Relaxed structures: P4/nmm HfSiS(001) on P4/mmm NbRu(101)

6 cells of HfSiS(001) on 5 of NbRu(101), with [120] along [12-1]; the film is strained by −3.3% and −3.3% in the plane and +3.9% along its normal. The learned potential PET-MAD placed the film on the substrate, for up to three pairs of terminations. DFT then relaxed up to 6 Å on each side of the interface, with the rest of the substrate held and the rest of the film rigid, and the same atoms of each slab alone.

The strained slab of P4/nmm HfSiS(001) alone (24 Hf, 24 S and 24 Si atoms), relaxed in r2SCAN+rVV10:
72
Lattice="-6.0773 4.559 0 -3.0387 -9.118 0 0 0 28" pbc="T T F"
S -3.041 -5.804 6.626
S -7.599 -4.284 6.626
S -4.56 -2.764 6.626
S -1.522 -1.245 6.626
S -6.08 0.275 6.626
S -3.041 1.795 6.626
Hf -3.801 -8.083 7.688
Hf -5.32 -5.044 7.688
Hf -2.281 -3.524 7.688
Hf -6.839 -2.005 7.688
Hf -3.801 -0.485 7.688
Hf -5.32 2.554 7.689
Si -4.56 -6.564 9.838
Si -6.839 -5.804 9.844
Si -3.801 -4.284 9.843
Si -6.08 -3.524 9.838
Si -8.359 -2.764 9.843
Si -3.041 -2.005 9.838
Si -5.32 -1.245 9.844
Si -7.599 -0.485 9.838
Si -2.281 0.275 9.844
Si -4.56 1.035 9.838
Si -6.84 1.795 9.844
Si -6.08 4.074 9.838
Hf -3.041 -5.804 12.009
Hf -7.599 -4.284 12.009
Hf -4.561 -2.764 12.009
Hf -1.522 -1.245 12.009
Hf -6.08 0.275 12.009
Hf -3.041 1.795 12.009
S -3.801 -8.083 12.972
S -5.32 -5.044 12.972
S -2.281 -3.524 12.972
S -6.839 -2.004 12.972
S -3.801 -0.485 12.972
S -5.32 2.555 12.972
S -3.042 -5.805 15.027
S -7.6 -4.285 15.027
S -4.561 -2.766 15.027
S -1.522 -1.246 15.027
S -6.08 0.274 15.027
S -3.042 1.793 15.027
Hf -3.802 -8.085 15.991
Hf -5.321 -5.046 15.991
Hf -2.282 -3.526 15.991
Hf -6.84 -2.007 15.991
Hf -3.802 -0.487 15.991
Hf -5.321 2.552 15.991
Si -4.56 -6.564 18.138
Si -6.841 -5.803 18.138
Si -3.802 -4.284 18.138
Si -6.079 -3.524 18.138
Si -8.36 -2.764 18.138
Si -3.041 -2.005 18.138
Si -5.322 -1.244 18.138
Si -7.599 -0.485 18.138
Si -2.283 0.276 18.138
Si -4.56 1.035 18.138
Si -6.841 1.795 18.138
Si -6.079 4.074 18.138
Hf -3.038 -5.801 20.275
Hf -7.596 -4.282 20.275
Hf -4.558 -2.762 20.275
Hf -1.519 -1.242 20.275
Hf -6.077 0.277 20.275
Hf -3.038 1.797 20.275
S -3.799 -8.082 21.305
S -5.318 -5.042 21.305
S -2.279 -3.523 21.305
S -6.837 -2.003 21.305
S -3.799 -0.483 21.305
S -5.318 2.556 21.305
